Relaxed structures from a DFT study of Ge on P's site at the coherent twin boundary on (111) in BP (F-43m); a rotation twin

They can include metastable forms, forms that only their symmetry keeps from distorting, and reference structures, such as a clean host or a free molecule. Many lattices were held, and may come from another functional. Learned potentials proposed many of the starting structures, and made any amorphous part.

A periodic cell with the fault and a point defect at one site (168 B, 1 Ge and 167 P atoms, charge -1), relaxed in r2SCAN:
336
Lattice="9.6139 -5.5506 0 0 11.1011 0 0 0 36.678" pbc="T T T"
P 4.804 -2.775 1.937
P 8.011 -2.776 1.939
P 0 0 1.94
P 3.205 0 1.939
P 6.409 -0.001 1.941
P 1.603 2.775 1.939
P 4.809 2.776 1.937
P 8.012 2.774 1.939
P 0 5.548 1.937
P 3.204 5.55 1.941
P 6.409 5.55 1.939
P 1.602 8.325 1.938
B 6.405 -3.699 2.587
B 1.603 -0.926 2.592
B 4.806 -0.925 2.593
B 8.011 -0.926 2.593
B 6.41 1.85 2.593
B 0 1.851 2.592
B 3.208 1.852 2.588
B 1.602 4.624 2.593
B 4.807 4.625 2.593
B 8.011 4.624 2.592
B 0 7.396 2.588
B 3.204 7.401 2.593
P 6.405 -3.698 4.548
P 3.208 1.852 4.548
P 0 7.396 4.548
P 1.602 -0.925 4.555
P 4.805 -0.925 4.558
P 8.011 -0.927 4.558
P 0 1.85 4.555
P 6.41 1.85 4.558
P 1.602 4.624 4.558
P 4.808 4.625 4.558
P 8.011 4.625 4.555
P 3.203 7.401 4.558
B 8 -4.619 5.199
B 6.408 -1.851 5.209
B 3.203 -1.85 5.212
B 1.613 0.931 5.199
B 4.807 0.926 5.209
B 8.012 0.924 5.209
B 0 3.699 5.212
B 3.206 3.7 5.208
B 6.41 3.701 5.212
B 1.601 6.474 5.209
B 4.806 6.477 5.208
B 0 9.238 5.199
P 8.017 -4.629 7.155
P 6.41 -1.853 7.173
P 3.201 -1.848 7.178
P 1.597 0.922 7.155
P 4.804 0.925 7.173
P 8.013 0.927 7.173
P 0 3.696 7.177
P 3.203 3.698 7.173
P 6.412 3.702 7.177
P 1.601 6.478 7.173
P 4.809 6.475 7.173
P 0 9.257 7.155
B 0 0 7.739
B 4.805 -2.775 7.826
B 8.01 -2.781 7.829
B 3.2 0.004 7.829
B 6.409 0 7.825
B 1.604 2.769 7.828
B 4.809 2.776 7.826
B 8.017 2.777 7.829
B 0 5.548 7.826
B 3.204 5.55 7.825
B 6.413 5.555 7.829
B 1.596 8.327 7.828
P 4.801 -2.772 9.814
P 7.994 -2.773 9.819
Ge 0 0.001 9.806
P 3.214 0.015 9.82
P 6.409 0.001 9.814
P 1.62 2.777 9.819
P 4.813 2.779 9.814
P 8.019 2.759 9.82
P 0 5.544 9.814
P 3.204 5.551 9.814
P 6.399 5.566 9.82
P 1.594 8.31 9.819
B 7.943 -4.586 10.493
B 3.197 -1.846 10.466
B 6.401 -1.838 10.465
B 4.821 0.926 10.465
B 8.005 0.913 10.465
B 1.67 0.965 10.493
B 0 3.693 10.466
B 3.212 3.713 10.465
B 6.416 3.705 10.466
B 1.608 6.463 10.465
B 4.792 6.477 10.465
B 0 9.173 10.493
P 7.997 -4.616 12.426
P 3.202 -1.848 12.427
P 6.407 -1.849 12.429
P 1.617 0.934 12.426
P 4.808 0.928 12.429
P 8.012 0.923 12.429
P 0 3.699 12.427
P 3.207 3.701 12.429
P 6.411 3.702 12.427
P 1.601 6.474 12.429
P 4.805 6.478 12.429
P 0 9.235 12.426
B 6.405 -3.697 13.097
B 1.6 -0.923 13.076
B 4.806 -0.924 13.083
B 8.011 -0.926 13.083
B 0 1.848 13.076
B 3.209 1.853 13.097
B 6.41 1.851 13.083
B 1.603 4.625 13.083
B 4.808 4.627 13.083
B 8.014 4.628 13.076
B 0 7.397 13.097
B 3.203 7.402 13.083
P 1.602 -0.924 15.039
P 4.806 -0.923 15.045
P 8.012 -0.925 15.045
P 0 1.851 15.039
P 6.41 1.852 15.045
P 1.602 4.625 15.045
P 4.808 4.627 15.045
P 8.012 4.627 15.039
P 3.203 7.403 15.045
P 6.403 -3.696 15.051
P 3.21 1.855 15.051
P 0 7.395 15.051
B 4.804 -2.772 15.705
B 8.011 -2.775 15.7
B 0 0.001 15.697
B 3.204 0.002 15.7
B 6.409 0.001 15.7
B 1.602 2.776 15.7
B 4.81 2.778 15.705
B 8.012 2.777 15.7
B 0 5.548 15.705
B 3.204 5.552 15.7
B 6.41 5.552 15.7
B 1.601 8.327 15.7
P 4.805 -2.773 17.664
P 8.012 -2.774 17.661
P 0 0.001 17.659
P 3.204 0.001 17.661
P 6.409 0.001 17.661
P 1.602 2.776 17.661
P 4.809 2.778 17.664
P 8.012 2.777 17.661
P 0 5.549 17.664
P 3.205 5.552 17.661
P 6.41 5.552 17.661
P 1.602 8.328 17.661
B 8.012 -4.624 18.316
B 3.203 -1.848 18.32
B 6.409 -1.849 18.317
B 1.602 0.926 18.317
B 4.807 0.927 18.317
B 8.011 0.926 18.317
B 0 3.7 18.32
B 3.205 3.702 18.317
B 6.41 3.702 18.319
B 1.602 6.477 18.317
B 4.807 6.477 18.317
B 0 9.253 18.317
P 8.012 -4.624 20.278
P 3.204 -1.848 20.279
P 6.409 -1.849 20.278
P 1.602 0.927 20.278
P 4.807 0.927 20.278
P 8.012 0.927 20.278
P 0 3.701 20.28
P 3.205 3.702 20.278
P 6.41 3.702 20.279
P 1.602 6.477 20.278
P 4.807 6.477 20.278
P 0 9.253 20.278
B 6.409 -3.699 20.933
B 1.602 -0.923 20.934
B 4.807 -0.924 20.934
B 8.011 -0.924 20.934
B 0 1.851 20.934
B 3.205 1.852 20.934
B 6.409 1.852 20.934
B 1.602 4.627 20.934
B 4.807 4.627 20.934
B 8.012 4.627 20.934
B 0 7.402 20.933
B 3.205 7.402 20.934
P 6.409 -3.699 22.894
P 1.602 -0.923 22.895
P 4.807 -0.923 22.895
P 8.012 -0.923 22.895
P 0 1.852 22.895
P 3.205 1.852 22.895
P 6.409 1.852 22.895
P 1.602 4.627 22.895
P 4.807 4.627 22.895
P 8.012 4.627 22.895
P 0 7.402 22.895
P 3.205 7.402 22.895
B 4.807 -2.774 23.55
B 8.011 -2.774 23.55
B 3.205 0.002 23.55
B 6.409 0.002 23.55
B 1.602 2.777 23.55
B 4.807 2.777 23.55
B 8.012 2.777 23.55
B 0 5.552 23.55
B 3.205 5.552 23.55
B 6.409 5.552 23.55
B 1.602 8.327 23.55
B 0 0.001 23.55
P 4.807 -2.774 25.51
P 8.012 -2.774 25.51
P 0 0.001 25.51
P 3.205 0.001 25.51
P 6.409 0.001 25.51
P 1.602 2.777 25.51
P 4.807 2.777 25.51
P 8.012 2.777 25.51
P 0 5.552 25.51
P 3.205 5.552 25.51
P 6.409 5.552 25.51
P 1.602 8.327 25.51
B 8.011 -4.624 26.166
B 3.205 -1.849 26.166
B 6.409 -1.849 26.166
B 1.602 0.926 26.166
B 4.807 0.926 26.166
B 8.012 0.926 26.166
B 0 3.702 26.166
B 3.205 3.702 26.166
B 6.409 3.702 26.166
B 1.602 6.477 26.166
B 4.807 6.477 26.166
B 0 9.252 26.166
P 8.011 -4.625 28.151
P 3.204 -1.849 28.151
P 6.409 -1.849 28.151
P 1.602 0.926 28.151
P 4.807 0.926 28.151
P 8.011 0.926 28.151
P 0 3.701 28.151
P 3.205 3.701 28.151
P 6.409 3.701 28.151
P 1.602 6.476 28.151
P 4.807 6.476 28.151
P 0 9.252 28.151
B 4.807 -2.775 28.81
B 8.011 -2.774 28.81
B 0 0.001 28.81
B 3.205 0.001 28.81
B 6.409 0.001 28.81
B 1.602 2.776 28.81
B 4.807 2.776 28.81
B 8.012 2.776 28.81
B 0 5.551 28.81
B 3.205 5.551 28.81
B 6.409 5.551 28.81
B 1.602 8.327 28.81
P 4.807 -2.775 30.769
P 8.011 -2.775 30.769
P 0 0 30.769
P 3.204 0 30.769
P 6.409 0 30.769
P 1.602 2.775 30.769
P 4.807 2.775 30.769
P 8.011 2.776 30.769
P 0 5.551 30.769
P 3.204 5.551 30.769
P 6.409 5.551 30.769
P 1.602 8.326 30.769
B 6.409 -3.7 31.423
B 1.602 -0.925 31.423
B 4.807 -0.925 31.423
B 8.011 -0.925 31.423
B 0 1.85 31.423
B 3.204 1.85 31.423
B 6.409 1.85 31.423
B 1.602 4.626 31.423
B 4.807 4.626 31.423
B 8.012 4.626 31.423
B 0 7.401 31.423
B 3.204 7.401 31.423
P 6.409 -3.701 33.385
P 1.602 -0.925 33.384
P 4.807 -0.925 33.385
P 8.011 -0.926 33.385
P 0 1.85 33.385
P 3.204 1.85 33.385
P 6.409 1.85 33.385
P 1.602 4.625 33.385
P 4.807 4.625 33.385
P 8.011 4.625 33.384
P 0 7.4 33.385
P 3.204 7.4 33.385
B 8.011 -4.626 34.039
B 3.204 -1.85 34.038
B 6.409 -1.85 34.039
B 1.602 0.925 34.039
B 4.807 0.925 34.039
B 8.011 0.924 34.039
B 0 3.7 34.038
B 3.205 3.7 34.039
B 6.409 3.7 34.038
B 1.602 6.475 34.038
B 4.806 6.475 34.039
B 0 9.251 34.039
P 8.011 -4.626 36.001
P 3.204 -1.851 36
P 6.408 -1.851 36.001
P 1.602 0.924 36.001
P 4.807 0.925 36.001
P 8.011 0.924 36.001
P 0 3.699 36
P 3.205 3.7 36.001
P 6.41 3.7 36
P 1.602 6.474 36.001
P 4.806 6.475 36.001
P 0 9.25 36.001
B 4.805 -2.775 36.653
B 8.011 -2.776 36.654
B 0 -0.001 36.655
B 3.205 -0.001 36.654
B 6.409 -0.001 36.655
B 1.602 2.775 36.654
B 4.808 2.776 36.653
B 8.011 2.774 36.654
B 0 5.548 36.653
B 3.204 5.55 36.655
B 6.409 5.55 36.654
B 1.602 8.325 36.654

A periodic cell with the fault and a point defect at one site (168 B, 1 Ge and 167 P atoms, charge -1), relaxed in r2SCAN:
336
Lattice="9.6139 -5.5506 0 0 11.1011 0 0 0 36.678" pbc="T T T"
P 4.806 -2.775 1.94
P 8.007 -2.773 1.93
P 0 0 1.938
P 3.204 0 1.938
P 6.409 0 1.94
P 1.602 2.776 1.938
P 4.81 2.778 1.93
P 8.011 2.776 1.94
P 0 5.55 1.94
P 3.204 5.55 1.94
P 6.409 5.551 1.94
P 1.602 8.322 1.93
B 6.409 -3.7 2.591
B 9.602 -3.694 2.582
B 4.807 -0.925 2.593
B 8.011 -0.925 2.592
B 3.216 1.857 2.582
B 6.409 1.851 2.592
B 1.602 4.626 2.593
B 4.807 4.625 2.592
B 8.011 4.626 2.593
B 0 7.401 2.592
B 3.204 7.401 2.591
B 1.602 10.163 2.582
P 1.602 -0.919 4.539
P 0.004 1.847 4.539
P 3.199 1.847 4.539
P 6.413 -3.702 4.557
P 4.806 -0.925 4.558
P 8.014 -0.928 4.557
P 6.405 1.848 4.557
P 1.602 4.625 4.559
P 4.803 4.623 4.557
P 8.011 4.626 4.559
P 0 7.405 4.557
P 3.204 7.405 4.557
B 1.602 0.925 5.119
B 8.016 -4.626 5.211
B 6.41 -1.851 5.209
B 3.203 -1.845 5.212
B 4.802 0.924 5.211
B 8.011 0.925 5.206
B 0.003 3.697 5.211
B 3.201 3.697 5.211
B 6.407 3.699 5.209
B 1.602 6.478 5.209
B 4.806 6.476 5.206
B 0.001 9.256 5.211
P 3.22 -1.851 7.18
P 6.414 -1.853 7.173
Ge 1.602 0.925 7.164
P 4.816 0.912 7.18
P 8.011 0.926 7.17
P 0.006 3.715 7.18
P 3.197 3.715 7.18
P 6.403 3.698 7.173
P 9.597 3.699 7.18
P 1.602 6.482 7.173
P 4.806 6.476 7.17
P 8.002 6.462 7.18
B 8.017 -2.779 7.824
B 6.424 0.001 7.818
B 9.606 0.013 7.819
B 4.8 2.772 7.824
B 8.004 2.763 7.819
B 3.212 5.563 7.819
B 6.394 5.551 7.818
B 1.602 8.333 7.824
B 4.814 8.313 7.819
B 3.273 -0.039 7.855
B 1.602 2.855 7.854
B 9.545 5.511 7.854
P 4.808 -2.776 9.808
P 8.015 -2.777 9.811
P 3.215 -0.006 9.812
P 6.411 0 9.808
P 9.613 0.002 9.808
P 1.602 2.787 9.812
P 4.803 2.773 9.811
P 8.01 2.774 9.808
P 9.603 5.545 9.812
P 3.205 5.553 9.808
P 6.407 5.551 9.808
P 1.602 8.331 9.812
B 3.207 -1.85 10.477
B 6.411 -1.851 10.468
B 1.602 0.925 10.46
B 4.809 0.923 10.476
B 8.011 0.925 10.47
B 0.001 3.703 10.476
B 3.203 3.703 10.476
B 6.407 3.7 10.468
B 9.611 3.7 10.477
B 1.602 6.479 10.468
B 4.806 6.476 10.47
B 8.009 6.474 10.476
P 8.009 -4.624 12.431
P 6.409 -1.849 12.428
P 9.612 -1.848 12.431
P 1.602 0.926 12.419
P 4.81 0.927 12.431
P 8.011 0.926 12.43
P 3.207 3.703 12.431
P 6.409 3.701 12.428
P 1.602 6.476 12.428
P 4.807 6.476 12.43
P -0.001 9.249 12.431
P 3.205 9.249 12.431
B 6.408 -3.699 13.087
B 1.602 -0.924 13.082
B 4.807 -0.925 13.085
B 8.011 -0.924 13.087
B 0 1.851 13.082
B 3.204 1.851 13.082
B 6.41 1.852 13.087
B 1.602 4.626 13.085
B 4.808 4.627 13.087
B 8.011 4.626 13.085
B 0 7.4 13.087
B 3.204 7.4 13.087
P 6.408 -3.699 15.046
P 1.602 -0.924 15.044
P 4.807 -0.924 15.045
P 8.011 -0.924 15.046
P 0 1.851 15.043
P 3.205 1.851 15.043
P 6.41 1.852 15.046
P 1.602 4.627 15.045
P 4.808 4.627 15.046
P 8.012 4.626 15.045
P 0 7.4 15.046
P 3.205 7.401 15.047
B 4.806 -2.774 15.702
B 8.012 -2.774 15.701
B 0 0.001 15.7
B 3.204 0.001 15.7
B 6.409 0.001 15.702
B 1.602 2.776 15.7
B 4.807 2.776 15.701
B 8.012 2.776 15.702
B 0 5.551 15.702
B 3.205 5.551 15.702
B 6.41 5.552 15.702
B 1.602 8.327 15.701
P 4.807 -2.774 17.662
P 8.012 -2.774 17.662
P 0 0.001 17.661
P 3.205 0.001 17.661
P 6.409 0.001 17.662
P 1.603 2.776 17.661
P 4.807 2.776 17.662
P 8.012 2.776 17.662
P 0 5.551 17.662
P 3.205 5.551 17.662
P 6.41 5.552 17.662
P 1.603 8.327 17.662
B 8.012 -4.624 18.317
B 3.205 -1.849 18.317
B 6.409 -1.849 18.317
B 1.603 0.926 18.317
B 4.807 0.926 18.317
B 8.012 0.926 18.317
B 0 3.701 18.317
B 3.205 3.701 18.317
B 6.41 3.701 18.317
B 1.603 6.477 18.317
B 4.807 6.477 18.317
B 0 9.252 18.317
P 8.012 -4.624 20.278
P 3.205 -1.849 20.278
P 6.41 -1.849 20.278
P 1.603 0.926 20.278
P 4.807 0.926 20.278
P 8.012 0.926 20.278
P 0.001 3.701 20.278
P 3.205 3.701 20.278
P 6.41 3.702 20.278
P 1.603 6.477 20.278
P 4.807 6.477 20.278
P 0.001 9.252 20.278
B 6.41 -3.699 20.933
B 1.603 -0.924 20.933
B 4.807 -0.924 20.933
B 8.012 -0.924 20.933
B 0.001 1.851 20.933
B 3.205 1.851 20.933
B 6.41 1.851 20.933
B 1.603 4.627 20.933
B 4.807 4.627 20.933
B 8.012 4.627 20.933
B 0 7.402 20.933
B 3.205 7.402 20.933
P 6.41 -3.699 22.894
P 1.603 -0.924 22.894
P 4.808 -0.924 22.894
P 8.012 -0.924 22.894
P 0.001 1.851 22.894
P 3.205 1.851 22.894
P 6.41 1.851 22.894
P 1.603 4.627 22.894
P 4.808 4.627 22.894
P 8.012 4.627 22.894
P 0.001 7.402 22.894
P 3.205 7.402 22.894
B 4.807 -2.774 23.549
B 8.012 -2.774 23.549
B 0.001 0.001 23.549
B 3.205 0.001 23.549
B 6.41 0.001 23.549
B 1.603 2.776 23.549
B 4.807 2.776 23.549
B 8.012 2.776 23.549
B 0.001 5.552 23.549
B 3.205 5.552 23.549
B 6.41 5.552 23.549
B 1.603 8.327 23.549
P 4.808 -2.774 25.509
P 8.012 -2.774 25.509
P 0.001 0.001 25.509
P 3.205 0.001 25.509
P 6.41 0.001 25.509
P 1.603 2.776 25.509
P 4.808 2.776 25.509
P 8.012 2.776 25.509
P 0.001 5.551 25.509
P 3.205 5.551 25.509
P 6.41 5.552 25.509
P 1.603 8.327 25.509
B 8.012 -4.625 26.165
B 3.205 -1.849 26.165
B 6.41 -1.849 26.165
B 1.603 0.926 26.164
B 4.807 0.926 26.165
B 8.012 0.926 26.165
B 0 3.701 26.165
B 3.205 3.701 26.165
B 6.41 3.701 26.165
B 1.603 6.476 26.165
B 4.807 6.477 26.165
B 0.001 9.252 26.165
P 8.012 -4.625 28.15
P 3.205 -1.85 28.15
P 6.41 -1.85 28.15
P 1.603 0.926 28.149
P 4.807 0.926 28.15
P 8.012 0.926 28.15
P 0 3.701 28.15
P 3.205 3.701 28.15
P 6.409 3.701 28.15
P 1.603 6.476 28.15
P 4.807 6.476 28.15
P 0 9.252 28.15
B 4.807 -2.775 28.809
B 8.012 -2.775 28.809
B 0.001 0.001 28.809
B 3.205 0.001 28.809
B 6.41 0.001 28.809
B 1.603 2.776 28.809
B 4.807 2.776 28.809
B 8.012 2.776 28.809
B 0 5.551 28.809
B 3.205 5.551 28.809
B 6.41 5.551 28.809
B 1.603 8.326 28.809
P 4.807 -2.775 30.768
P 8.012 -2.775 30.768
P 0 0 30.768
P 3.204 0 30.768
P 6.409 0 30.768
P 1.602 2.775 30.768
P 4.807 2.776 30.769
P 8.012 2.776 30.768
P 0 5.551 30.768
P 3.205 5.551 30.768
P 6.409 5.551 30.768
P 1.602 8.326 30.768
B 6.409 -3.7 31.422
B 1.602 -0.925 31.422
B 4.807 -0.925 31.421
B 8.012 -0.925 31.422
B 0 1.85 31.422
B 3.205 1.85 31.422
B 6.41 1.85 31.422
B 1.602 4.625 31.421
B 4.807 4.626 31.422
B 8.012 4.626 31.421
B 0 7.401 31.421
B 3.205 7.401 31.422
P 6.409 -3.7 33.384
P 1.602 -0.925 33.384
P 4.806 -0.925 33.382
P 8.011 -0.925 33.384
P 3.204 1.85 33.384
P 0 1.85 33.384
P 6.409 1.85 33.384
P 1.602 4.625 33.382
P 4.807 4.626 33.384
P 8.012 4.626 33.382
P 0 7.4 33.384
P 3.204 7.4 33.384
B 8.011 -4.626 34.037
B 3.205 -1.85 34.037
B 6.408 -1.849 34.036
B 1.602 0.925 34.038
B 4.807 0.925 34.037
B 8.011 0.925 34.038
B 0 3.701 34.037
B 3.205 3.701 34.037
B 6.411 3.701 34.036
B 1.602 6.474 34.036
B 4.807 6.476 34.038
B 0 9.251 34.037
P 8.011 -4.625 36
P 9.613 -1.85 35.999
P 6.407 -1.849 35.997
P 1.602 0.925 36.001
P 4.807 0.925 36
P 8.011 0.925 36.001
P 3.205 3.7 35.999
P 6.411 3.701 35.997
P 1.602 6.473 35.997
P 4.807 6.476 36.001
P 0 9.25 35.999
P 3.204 9.25 36
B 8.007 -2.773 36.648
B 4.811 2.778 36.648
B 1.602 8.321 36.648
B 4.806 -2.775 36.654
B 3.205 -0.001 36.653
B 6.409 0 36.654
B 1.602 2.776 36.653
B 8.012 2.775 36.654
B 9.613 5.55 36.653
B 0 5.55 36.654
B 3.204 5.55 36.654
B 6.409 5.551 36.654

A periodic cell with the fault and a point defect at one site (168 B, 1 Ge and 167 P atoms, charge -1), relaxed in r2SCAN:
336
Lattice="9.6139 -5.5506 0 0 11.1011 0 0 0 36.678" pbc="T T T"
P 4.807 -2.776 1.938
P 8.012 -2.776 1.939
P 0.001 -0.001 1.939
P 3.205 -0.001 1.939
P 6.41 0 1.938
P 1.603 2.775 1.939
P 4.808 2.775 1.939
P 8.013 2.775 1.938
P 0 5.55 1.938
P 3.206 5.55 1.938
P 6.41 5.55 1.938
P 1.603 8.325 1.939
B 6.409 -3.701 2.591
B 1.603 -0.926 2.592
B 4.808 -0.926 2.592
B 8.011 -0.925 2.591
B 0.001 1.85 2.592
B 3.206 1.85 2.592
B 6.411 1.85 2.591
B 1.603 4.625 2.592
B 4.809 4.625 2.591
B 8.012 4.625 2.592
B 0.001 7.399 2.591
B 3.205 7.399 2.591
P 6.409 -3.7 4.554
P 1.603 -0.926 4.555
P 4.807 -0.926 4.554
P 8.011 -0.925 4.554
P 0 1.85 4.555
P 3.205 1.85 4.555
P 6.411 1.85 4.554
P 1.603 4.625 4.554
P 4.809 4.625 4.554
P 8.012 4.625 4.554
P 0 7.399 4.554
P 3.205 7.399 4.554
B 8.01 -4.625 5.205
B 6.409 -1.851 5.208
B 9.612 -1.849 5.205
B 1.603 0.925 5.209
B 4.81 0.926 5.205
B 8.012 0.925 5.208
B 3.207 3.701 5.205
B 6.41 3.7 5.208
B 1.603 6.475 5.208
B 4.807 6.475 5.208
B 0.001 9.248 5.205
B 3.205 9.248 5.205
P 3.206 -1.852 7.166
P 6.41 -1.851 7.171
P 1.603 0.925 7.17
P 4.809 0.924 7.166
P 8.012 0.925 7.172
P 0 3.702 7.166
P 3.205 3.702 7.165
P 6.409 3.7 7.171
P 9.613 3.699 7.166
P 1.603 6.476 7.171
P 4.807 6.475 7.171
P 8.01 6.475 7.166
B 4.807 -2.776 7.825
B 8.013 -2.776 7.824
B 3.215 -0.006 7.814
B 6.41 0 7.825
B 1.603 2.786 7.814
B 4.806 2.774 7.824
B 8.012 2.775 7.825
B 9.604 5.545 7.814
B 0 5.55 7.825
B 3.205 5.55 7.825
B 6.409 5.55 7.825
B 1.603 8.327 7.824
P 4.803 -2.774 9.813
P 8.012 -2.776 9.812
P 0.006 0.003 9.796
P 3.199 0.003 9.796
P 6.406 0.002 9.813
P 1.603 2.769 9.796
P 4.807 2.775 9.812
P 8.016 2.777 9.813
P 0 5.546 9.813
P 3.205 5.546 9.813
P 6.413 5.553 9.813
P 1.603 8.326 9.812
B 1.603 0.925 10.388
B 8.017 -4.625 10.471
B 3.201 -1.847 10.471
B 6.408 -1.85 10.468
B 4.802 0.926 10.471
B 8.012 0.925 10.469
B 0.002 3.695 10.471
B 3.203 3.696 10.471
B 6.411 3.701 10.468
B 1.602 6.474 10.468
B 4.807 6.475 10.47
B 0.003 9.254 10.471
P 8.003 -4.612 12.438
P 6.404 -1.847 12.431
P 9.598 -1.849 12.438
Ge 1.602 0.925 12.433
P 4.816 0.939 12.438
P 8.012 0.925 12.432
P 3.221 3.701 12.438
P 6.415 3.703 12.431
P 1.602 6.47 12.431
P 4.807 6.476 12.432
P 0.007 9.237 12.438
P 3.198 9.236 12.438
B 9.546 -3.661 13.11
B 4.801 -0.922 13.08
B 8.004 -0.914 13.078
B 9.607 1.838 13.078
B 3.273 1.889 13.11
B 6.423 1.851 13.078
B 1.602 4.619 13.08
B 4.814 4.637 13.078
B 8.017 4.629 13.08
B 3.211 7.389 13.078
B 6.396 7.401 13.078
B 1.602 10.098 13.11
P 6.408 -3.698 15.045
P 9.598 -3.691 15.044
P 4.805 -0.924 15.043
P 8.009 -0.925 15.045
P 3.22 1.859 15.044
P 6.41 1.852 15.045
P 1.602 4.624 15.043
P 4.809 4.626 15.045
P 8.013 4.627 15.043
P 0.001 7.399 15.045
P 3.203 7.399 15.045
P 1.602 10.158 15.044
B 4.806 -2.775 15.699
B 8.007 -2.773 15.714
B 0.002 0.001 15.693
B 3.202 0.001 15.693
B 6.408 0.001 15.699
B 1.602 2.773 15.693
B 4.811 2.778 15.714
B 8.013 2.776 15.699
B -0.001 5.55 15.699
B 3.205 5.55 15.699
B 6.41 5.552 15.699
B 1.602 8.321 15.714
P 4.806 -2.774 17.661
P 8.005 -2.771 17.668
P 0.001 0.001 17.656
P 3.204 0.001 17.656
P 6.408 0.001 17.661
P 1.602 2.775 17.656
P 4.813 2.779 17.668
P 8.013 2.776 17.661
P 0 5.55 17.661
P 3.205 5.55 17.661
P 6.41 5.552 17.661
P 1.602 8.319 17.668
B 8.012 -4.624 18.317
B 3.204 -1.85 18.317
B 6.406 -1.848 18.322
B 1.602 0.925 18.313
B 4.806 0.926 18.317
B 8.011 0.926 18.316
B -0.001 3.7 18.317
B 3.205 3.7 18.317
B 6.412 3.703 18.322
B 1.602 6.472 18.322
B 4.807 6.476 18.316
B 0.001 9.252 18.317
P 8.012 -4.625 20.278
P 3.204 -1.849 20.278
P 6.407 -1.848 20.281
P 1.602 0.926 20.275
P 4.806 0.926 20.278
P 8.011 0.926 20.278
P 0 3.701 20.278
P 3.204 3.701 20.278
P 6.411 3.702 20.281
P 1.602 6.474 20.281
P 4.807 6.476 20.278
P 0 9.252 20.278
B 6.409 -3.7 20.934
B 1.602 -0.924 20.933
B 4.806 -0.924 20.936
B 8.011 -0.924 20.934
B 0 1.851 20.933
B 3.204 1.851 20.933
B 6.409 1.851 20.934
B 1.602 4.625 20.936
B 4.807 4.626 20.934
B 8.013 4.627 20.936
B 0 7.401 20.934
B 3.204 7.401 20.934
P 6.409 -3.7 22.895
P 1.602 -0.924 22.894
P 4.806 -0.924 22.896
P 8.011 -0.924 22.895
P 0 1.851 22.894
P 3.204 1.851 22.894
P 6.409 1.851 22.895
P 1.602 4.625 22.896
P 4.807 4.626 22.895
P 8.012 4.627 22.896
P 0 7.401 22.895
P 3.205 7.402 22.895
B 8.012 -2.775 23.55
B 4.807 2.776 23.55
B 1.602 8.327 23.55
B 4.807 -2.775 23.55
B 0 0.001 23.551
B 3.204 0.001 23.551
B 6.409 0.001 23.55
B 1.602 2.776 23.551
B 8.011 2.776 23.55
B 0 5.551 23.55
B 3.204 5.551 23.55
B 6.409 5.551 23.55
P 4.807 -2.775 25.51
P 8.012 -2.775 25.51
P 0 0.001 25.51
P 3.204 0.001 25.51
P 6.409 0.001 25.51
P 1.602 2.776 25.51
P 4.807 2.776 25.51
P 8.012 2.776 25.51
P 0 5.551 25.51
P 3.205 5.551 25.51
P 6.409 5.551 25.51
P 1.602 8.327 25.51
B 8.012 -4.625 26.166
B 3.205 -1.85 26.166
B 6.409 -1.85 26.166
B 1.602 0.926 26.167
B 4.807 0.926 26.166
B 8.012 0.926 26.166
B 0 3.701 26.166
B 3.205 3.701 26.166
B 6.409 3.701 26.166
B 1.602 6.476 26.166
B 4.807 6.476 26.167
B 0 9.252 26.166
P 8.012 -4.625 28.151
P 3.205 -1.85 28.151
P 6.409 -1.85 28.151
P 1.602 0.925 28.151
P 4.807 0.925 28.151
P 8.012 0.925 28.151
P 0 3.701 28.151
P 3.205 3.701 28.151
P 6.409 3.701 28.151
P 1.602 6.476 28.151
P 4.807 6.476 28.151
P 0 9.251 28.151
B 4.807 -2.775 28.811
B 8.012 -2.775 28.811
B 0 0 28.811
B 3.205 0 28.811
B 6.409 0 28.811
B 1.603 2.776 28.811
B 4.807 2.776 28.811
B 8.012 2.776 28.811
B 0 5.551 28.811
B 3.205 5.551 28.811
B 6.409 5.551 28.811
B 1.603 8.326 28.811
P 4.807 -2.775 30.769
P 8.012 -2.775 30.769
P 0 0 30.769
P 3.205 0 30.769
P 6.41 0 30.769
P 1.603 2.775 30.769
P 4.807 2.775 30.769
P 8.012 2.775 30.769
P 0 5.551 30.769
P 3.205 5.551 30.769
P 6.41 5.551 30.769
P 1.603 8.326 30.769
B 6.41 -3.7 31.423
B 1.603 -0.925 31.423
B 4.807 -0.925 31.423
B 8.012 -0.925 31.423
B 0 1.85 31.423
B 3.205 1.85 31.423
B 6.41 1.85 31.423
B 1.603 4.626 31.423
B 4.807 4.625 31.423
B 8.012 4.626 31.423
B 0.001 7.401 31.423
B 3.205 7.401 31.423
P 6.41 -3.701 33.385
P 1.603 -0.925 33.385
P 4.807 -0.925 33.385
P 8.012 -0.925 33.385
P 0.001 1.85 33.385
P 3.205 1.85 33.385
P 6.41 1.85 33.385
P 1.603 4.625 33.385
P 4.808 4.625 33.385
P 8.012 4.625 33.385
P 0.001 7.4 33.385
P 3.205 7.4 33.385
B 8.012 -4.626 34.039
B 3.205 -1.85 34.039
B 6.41 -1.85 34.039
B 1.603 0.925 34.039
B 4.808 0.925 34.039
B 8.012 0.925 34.039
B 0.001 3.7 34.039
B 3.205 3.7 34.039
B 6.41 3.7 34.039
B 1.603 6.475 34.039
B 4.808 6.475 34.039
B 0.001 9.251 34.039
P 8.012 -4.626 36.001
P 3.205 -1.851 36.001
P 6.41 -1.851 36.001
P 1.603 0.924 36.001
P 4.808 0.925 36.001
P 8.012 0.925 36.001
P 0.001 3.7 36.001
P 3.205 3.7 36.001
P 6.41 3.7 36.001
P 1.603 6.475 36.001
P 4.808 6.475 36.001
P 0.001 9.25 36.001
B 4.808 -2.776 36.654
B 8.012 -2.776 36.654
B 0.001 -0.001 36.654
B 3.206 -0.001 36.655
B 6.41 0 36.654
B 1.603 2.775 36.655
B 4.808 2.775 36.654
B 8.013 2.775 36.654
B 0.001 5.55 36.654
B 3.206 5.55 36.654
B 6.41 5.55 36.654
B 1.603 8.325 36.654
